Relaxed surfaces of IrCr7Ta8O32 (P-1)

Miller indices refer to the conventional cell with roughly a = 12.3 Å, b = 12.9 Å, c = 5.5 Å, alpha = 54.2°, beta = 56.2°, gamma = 90.0°. A slab's termination, or an adsorbate's site, needn't be the most stable one. Unless it was free, the lattice is the bulk crystal's, which may come from another functional.

A (001) slab with NH3 added as an adsorbate (21 Cr, 3 H, 3 Ir, 1 N, 96 O and 24 Ta atoms, net moment 13 μB), relaxed in r2SCAN+U with the first 48 atoms held:
148
Lattice="12.287 0 0 0.002 12.9419 0 0 0 23.9311" pbc="T T F"
O 3.087 0.012 6.187
O 6.149 0.001 6.191
O 0.009 6.468 6.187
O 3.066 6.457 6.172
O 6.163 6.503 6.17
O 9.236 6.479 6.172
O 9.223 12.932 6.187
O 12.284 12.908 6.181
O 1.458 1.981 7.291
O 4.652 2.027 7.312
Ir 3.079 3.234 7.283
O 1.508 4.442 7.305
O 4.7 4.489 7.284
O 7.706 4.474 7.338
Ta 4.608 6.477 7.314
Ta 7.694 6.479 7.325
O 1.548 8.475 7.343
O 4.613 8.478 7.333
O 7.693 8.478 7.338
O 10.767 8.472 7.35
O 1.548 10.934 7.34
Ta 1.546 12.935 7.337
O 7.7 1.998 7.357
O 10.742 1.994 7.352
O 10.745 4.472 7.356
Ta 1.537 6.503 7.351
Ta 10.754 6.472 7.352
O 4.616 10.937 7.354
O 7.682 10.939 7.352
O 10.758 10.933 7.352
Ta 4.624 12.909 7.355
Ta 7.7 12.94 7.35
Ta 10.767 12.932 7.352
Cr 6.19 3.244 7.508
Cr 9.223 3.234 7.526
Cr 12.258 3.226 7.508
Cr 0.003 9.712 7.515
Cr 3.08 9.706 7.515
Cr 6.162 9.698 7.514
Cr 9.225 9.706 7.504
O 3.076 0.019 8.718
O 6.136 0.013 8.726
O 0.024 6.458 8.723
O 3.079 6.452 8.708
O 6.154 6.471 8.695
O 9.227 6.48 8.718
O 0.007 12.94 8.72
O 9.217 12.933 8.728
O 0.002 3.229 9.432
O 6.15 3.246 9.425
O 9.233 3.228 9.439
O 0.015 9.706 9.424
O 3.078 9.705 9.426
O 6.151 9.687 9.426
O 9.226 9.704 9.407
O 3.064 3.227 9.469
Cr 3.073 0.001 10.712
Cr 6.147 0 10.72
O 1.536 1.281 10.726
O 4.621 1.285 10.715
O 7.685 1.282 10.719
O 10.752 1.282 10.728
Ta 1.542 3.226 10.728
Ta 4.589 3.222 10.69
Ta 7.687 3.22 10.697
O 1.535 5.174 10.719
O 4.587 5.18 10.706
O 7.735 5.177 10.711
O 10.763 5.177 10.725
Cr 0.012 6.464 10.716
Cr 3.06 6.462 10.711
Ir 6.157 6.473 10.714
Cr 9.249 6.472 10.715
O 1.539 7.76 10.714
O 4.566 7.762 10.711
O 7.721 7.763 10.716
O 10.778 7.76 10.713
Ta 1.539 9.706 10.713
Ta 4.631 9.714 10.707
Ta 7.718 9.722 10.728
Ta 10.749 9.704 10.725
O 10.762 11.648 10.71
O 1.547 11.65 10.708
O 4.612 11.651 10.708
O 7.675 11.654 10.712
Cr 0.007 12.935 10.712
Cr 9.226 12.936 10.716
Ta 10.785 3.23 10.758
O 0.004 3.231 12.018
O 3.085 3.234 12.014
O 9.212 3.232 11.997
O 6.155 3.254 11.988
O 0.011 9.711 12.002
O 3.08 9.708 11.992
O 6.151 9.686 11.996
O 9.228 9.704 11.964
O 0.012 6.465 12.713
O 3.087 6.457 12.714
O 6.173 6.484 12.724
O 9.223 6.487 12.722
O 3.079 12.938 12.704
O 6.149 12.932 12.713
O 9.223 12.91 12.714
O 12.286 12.912 12.71
Cr 3.094 3.23 13.906
Cr 6.149 3.229 13.897
Cr 9.211 3.229 13.901
Cr 0.048 9.694 13.928
Cr 3.078 9.702 13.908
Cr 6.114 9.707 13.921
Cr 0.013 3.229 14.05
Ta 1.556 0.003 14.069
Ta 4.621 0.003 14.084
Ta 10.759 0.02 14.069
O 1.574 1.989 14.065
O 4.622 2.001 14.068
O 7.683 1.998 14.077
O 10.725 1.988 14.071
O 1.578 4.463 14.085
O 4.628 4.468 14.085
O 7.687 4.463 14.096
O 10.726 4.463 14.091
Ta 1.527 6.448 14.072
Ta 7.682 6.444 14.103
Ta 4.584 6.465 14.108
Ta 10.75 6.457 14.089
O 10.852 8.443 14.146
O 1.562 8.458 14.088
O 4.599 8.465 14.085
O 7.649 8.488 14.133
Ir 9.227 9.7 14.147
O 1.558 10.94 14.093
O 4.601 10.939 14.079
O 10.811 10.919 14.145
O 7.599 10.952 14.134
Ta 7.687 12.937 14.096
O 3.08 0.001 15.248
O 9.228 12.92 15.249
O 6.139 0.026 15.257
O 0.01 0.055 15.25
O 0.015 6.398 15.257
O 3.069 6.461 15.264
O 6.145 6.47 15.252
O 9.221 6.484 15.262
N 0.015 3.137 16.122
H 0.03 2.154 16.39
H 0.827 3.602 16.513
H 11.48 3.58 16.517

A (001) slab with NH3 added as an adsorbate (21 Cr, 3 H, 3 Ir, 1 N, 96 O and 24 Ta atoms, net moment 11 μB), relaxed in r2SCAN+U with the first 48 atoms held:
148
Lattice="12.287 0 0 0.002 12.9419 0 0 0 23.9311" pbc="T T F"
O 3.087 0.012 6.187
O 6.149 0.001 6.191
O 0.009 6.468 6.187
O 3.066 6.457 6.172
O 6.163 6.503 6.17
O 9.236 6.479 6.172
O 9.223 12.932 6.187
O 12.284 12.908 6.181
O 1.458 1.981 7.291
O 4.652 2.027 7.312
Ir 3.079 3.234 7.283
O 1.508 4.442 7.305
O 4.7 4.489 7.284
O 7.706 4.474 7.338
Ta 4.608 6.477 7.314
Ta 7.694 6.479 7.325
O 1.548 8.475 7.343
O 4.613 8.478 7.333
O 7.693 8.478 7.338
O 10.767 8.472 7.35
O 1.548 10.934 7.34
Ta 1.546 12.935 7.337
O 7.7 1.998 7.357
O 10.742 1.994 7.352
O 10.745 4.472 7.356
Ta 1.537 6.503 7.351
Ta 10.754 6.472 7.352
O 4.616 10.937 7.354
O 7.682 10.939 7.352
O 10.758 10.933 7.352
Ta 4.624 12.909 7.355
Ta 7.7 12.94 7.35
Ta 10.767 12.932 7.352
Cr 6.19 3.244 7.508
Cr 9.223 3.234 7.526
Cr 12.258 3.226 7.508
Cr 0.003 9.712 7.515
Cr 3.08 9.706 7.515
Cr 6.162 9.698 7.514
Cr 9.225 9.706 7.504
O 3.076 0.019 8.718
O 6.136 0.013 8.726
O 0.024 6.458 8.723
O 3.079 6.452 8.708
O 6.154 6.471 8.695
O 9.227 6.48 8.718
O 0.007 12.94 8.72
O 9.217 12.933 8.728
O 0.003 3.227 9.432
O 6.151 3.245 9.436
O 9.218 3.227 9.441
O 0.016 9.706 9.423
O 3.074 9.705 9.418
O 6.165 9.685 9.427
O 9.222 9.706 9.423
O 3.067 3.224 9.47
Cr 3.074 0.001 10.715
O 1.536 1.282 10.72
O 4.621 1.283 10.717
O 7.689 1.283 10.725
O 10.755 1.282 10.717
Ta 1.549 3.225 10.714
Ta 4.583 3.22 10.702
Ta 7.668 3.222 10.73
Ta 10.757 3.227 10.719
O 1.531 5.171 10.716
O 4.58 5.171 10.711
O 7.738 5.174 10.72
O 10.768 5.173 10.715
Cr 0.012 6.463 10.716
Cr 3.058 6.46 10.715
Ir 6.152 6.466 10.714
Cr 9.249 6.468 10.717
O 1.539 7.76 10.714
O 4.566 7.76 10.705
O 7.727 7.763 10.728
O 10.777 7.76 10.713
Ta 1.544 9.706 10.713
Ta 4.627 9.711 10.684
Ta 7.711 9.713 10.749
Ta 10.753 9.705 10.716
O 1.548 11.649 10.71
O 4.612 11.65 10.701
O 10.764 11.649 10.708
O 7.678 11.651 10.719
Cr 0.008 12.938 10.714
Cr 6.149 12.94 10.718
Cr 9.225 12.935 10.717
O 3.074 3.228 12.025
O 9.224 3.229 12.006
O 12.283 3.226 12.01
O 6.148 3.25 12.007
O 0.013 9.711 11.985
O 3.087 9.706 11.982
O 6.14 9.687 11.982
O 9.24 9.711 11.995
O 3.078 0.006 12.705
O 3.082 6.446 12.715
O 0.009 6.455 12.709
O 6.145 6.453 12.738
O 9.224 6.469 12.723
O 0.008 12.938 12.708
O 6.148 12.937 12.708
O 9.225 12.919 12.713
Cr 0.003 3.227 13.921
Cr 3.077 3.227 13.928
Cr 6.15 3.231 13.921
Cr 9.221 3.228 13.92
Cr 0.06 9.699 13.898
Cr 3.08 9.699 13.898
Cr 6.096 9.696 13.898
Ta 1.545 0.003 14.082
Ta 4.611 0.003 14.083
O 1.538 2 14.085
O 4.617 2 14.082
O 7.688 1.993 14.086
O 10.751 1.993 14.096
O 1.538 4.454 14.087
O 4.613 4.453 14.105
O 7.694 4.461 14.109
O 10.75 4.462 14.101
Ta 1.553 6.451 14.085
Ta 4.613 6.451 14.109
Ta 7.696 6.464 14.098
Ta 10.776 6.464 14.076
O 1.567 8.456 14.071
O 4.588 8.456 14.09
O 7.59 8.454 14.097
O 10.855 8.454 14.094
Ir 9.224 9.699 14.079
O 1.568 10.941 14.076
O 4.592 10.941 14.076
O 7.59 10.939 14.106
O 10.855 10.94 14.116
Ta 7.683 12.935 14.077
Ta 10.765 12.935 14.079
O 6.144 0.01 15.25
O 9.221 12.882 15.25
O 0.013 0.01 15.251
O 3.077 0.007 15.25
O 0.018 6.447 15.253
O 3.072 6.449 15.266
O 6.15 6.447 15.264
O 9.234 6.535 15.266
N 9.223 9.673 16.102
H 9.243 8.707 16.431
H 8.396 10.138 16.47
H 10.033 10.17 16.468

A (001) slab (21 Cr, 3 Ir, 96 O and 24 Ta atoms, net moment 13 μB), relaxed in r2SCAN+U with the first 48 atoms held:
144
Lattice="12.287 0 0 0.002 12.9419 0 0 0 23.9311" pbc="T T F"
O 3.087 0.012 6.187
O 6.149 0.001 6.191
O 0.009 6.468 6.187
O 3.066 6.457 6.172
O 6.163 6.503 6.17
O 9.236 6.479 6.172
O 9.223 12.932 6.187
O 12.284 12.908 6.181
O 1.458 1.981 7.291
O 4.652 2.027 7.312
Ir 3.079 3.234 7.283
O 1.508 4.442 7.305
O 4.7 4.489 7.284
O 7.706 4.474 7.338
Ta 4.608 6.477 7.314
Ta 7.694 6.479 7.325
O 1.548 8.475 7.343
O 4.613 8.478 7.333
O 7.693 8.478 7.338
O 10.767 8.472 7.35
O 1.548 10.934 7.34
Ta 1.546 12.935 7.337
O 7.7 1.998 7.357
O 10.742 1.994 7.352
O 10.745 4.472 7.356
Ta 1.537 6.503 7.351
Ta 10.754 6.472 7.352
O 4.616 10.937 7.354
O 7.682 10.939 7.352
O 10.758 10.933 7.352
Ta 4.624 12.909 7.355
Ta 7.7 12.94 7.35
Ta 10.767 12.932 7.352
Cr 6.19 3.244 7.508
Cr 9.223 3.234 7.526
Cr 12.258 3.226 7.508
Cr 0.003 9.712 7.515
Cr 3.08 9.706 7.515
Cr 6.162 9.698 7.514
Cr 9.225 9.706 7.504
O 3.076 0.019 8.718
O 6.136 0.013 8.726
O 0.024 6.458 8.723
O 3.079 6.452 8.708
O 6.154 6.471 8.695
O 9.227 6.48 8.718
O 0.007 12.94 8.72
O 9.217 12.933 8.728
O 0.004 3.23 9.431
O 6.153 3.248 9.434
O 9.22 3.23 9.441
O 0.017 9.707 9.423
O 3.079 9.707 9.426
O 6.153 9.688 9.426
O 9.226 9.705 9.406
O 3.071 3.228 9.469
Cr 3.072 0.002 10.715
Cr 6.147 0.001 10.72
O 1.534 1.284 10.72
O 4.621 1.287 10.717
O 7.688 1.286 10.724
O 10.754 1.285 10.718
Ta 1.552 3.227 10.712
Ta 4.587 3.222 10.703
Ta 7.672 3.222 10.727
Ta 10.761 3.231 10.72
O 1.533 5.173 10.717
O 4.587 5.176 10.711
O 7.739 5.178 10.721
O 10.767 5.176 10.718
Cr 0.013 6.466 10.718
Cr 3.06 6.464 10.713
Ir 6.157 6.472 10.715
Cr 9.25 6.474 10.719
O 1.541 7.761 10.714
O 4.57 7.762 10.709
O 7.723 7.762 10.718
O 10.779 7.761 10.712
Ta 1.539 9.707 10.714
Ta 4.63 9.715 10.706
Ta 7.716 9.721 10.728
Ta 10.748 9.705 10.722
O 10.762 11.649 10.711
O 1.547 11.651 10.711
O 4.613 11.653 10.709
O 7.676 11.655 10.714
Cr 0.006 12.937 10.714
Cr 9.226 12.936 10.719
O 3.077 3.231 12.023
O 9.224 3.232 12.005
O 12.286 3.227 12.008
O 6.15 3.254 12.004
O 0.012 9.712 12
O 3.083 9.708 11.99
O 6.151 9.686 11.996
O 9.229 9.705 11.961
O 3.073 0.006 12.703
O 0.013 6.465 12.711
O 3.089 6.457 12.711
O 6.174 6.481 12.726
O 9.227 6.486 12.722
O 6.148 12.94 12.708
O 9.225 12.918 12.713
O 12.283 12.926 12.707
Cr 0.012 3.235 13.919
Cr 3.079 3.232 13.925
Cr 6.146 3.23 13.917
Cr 9.224 3.231 13.919
Cr 0.048 9.697 13.925
Cr 3.081 9.704 13.906
Cr 6.114 9.709 13.923
Ta 1.55 0 14.082
Ta 4.617 0.008 14.08
Ta 7.685 0 14.092
Ta 10.762 0.02 14.082
O 1.539 2 14.083
O 4.614 2.006 14.076
O 7.688 2.004 14.081
O 10.756 1.999 14.087
O 1.545 4.459 14.08
O 4.621 4.467 14.09
O 7.692 4.462 14.098
O 10.757 4.46 14.09
Ta 7.678 6.441 14.103
Ta 1.521 6.458 14.079
Ta 4.58 6.465 14.105
Ta 10.748 6.465 14.097
O 10.851 8.448 14.138
O 1.564 8.462 14.079
O 4.6 8.466 14.085
O 7.651 8.491 14.132
Ir 9.224 9.702 14.142
O 1.562 10.941 14.079
O 4.601 10.943 14.076
O 10.803 10.916 14.13
O 7.599 10.957 14.13
O 0.008 -0.001 15.243
O 3.078 0.007 15.244
O 6.138 0.031 15.248
O 6.145 6.47 15.248
O 9.227 12.926 15.245
O 0.016 6.433 15.254
O 3.067 6.458 15.258
O 9.222 6.48 15.26
